Relaxed crystal structures

SrMgGe (Pnma), relaxed in r2SCAN+rVV10:
{"group": "Pnma", "cell": {"a": 7.814, "b": 4.596, "c": 8.511}, "sites": [["Sr", "4c", 0.0146, 0.25, 0.6836], ["Mg", "4c", 0.1422, 0.25, 0.0638], ["Ge", "4c", 0.2803, 0.25, 0.3913]]}

Li2BaSrSb2 (P63/mmc), relaxed in r2SCAN+rVV10:
{"group": "P6_3/mmc", "cell": {"a": 4.814, "c": 17.693}, "sites": [["Sr", "2a", 0, 0, 0], ["Ba", "2b", 0, 0, 0.25], ["Sb", "4f", "1/3", "2/3", 0.1165], ["Li", "4f", "1/3", "2/3", 0.6065]]}

SrCaPb (Pnma), relaxed in r2SCAN+rVV10:
{"group": "Pnma", "cell": {"a": 8.453, "b": 5.19, "c": 9.607}, "sites": [["Sr", "4c", 0.0204, 0.25, 0.6829], ["Ca", "4c", 0.1497, 0.25, 0.0719], ["Pb", "4c", 0.2646, 0.25, 0.3924]]}
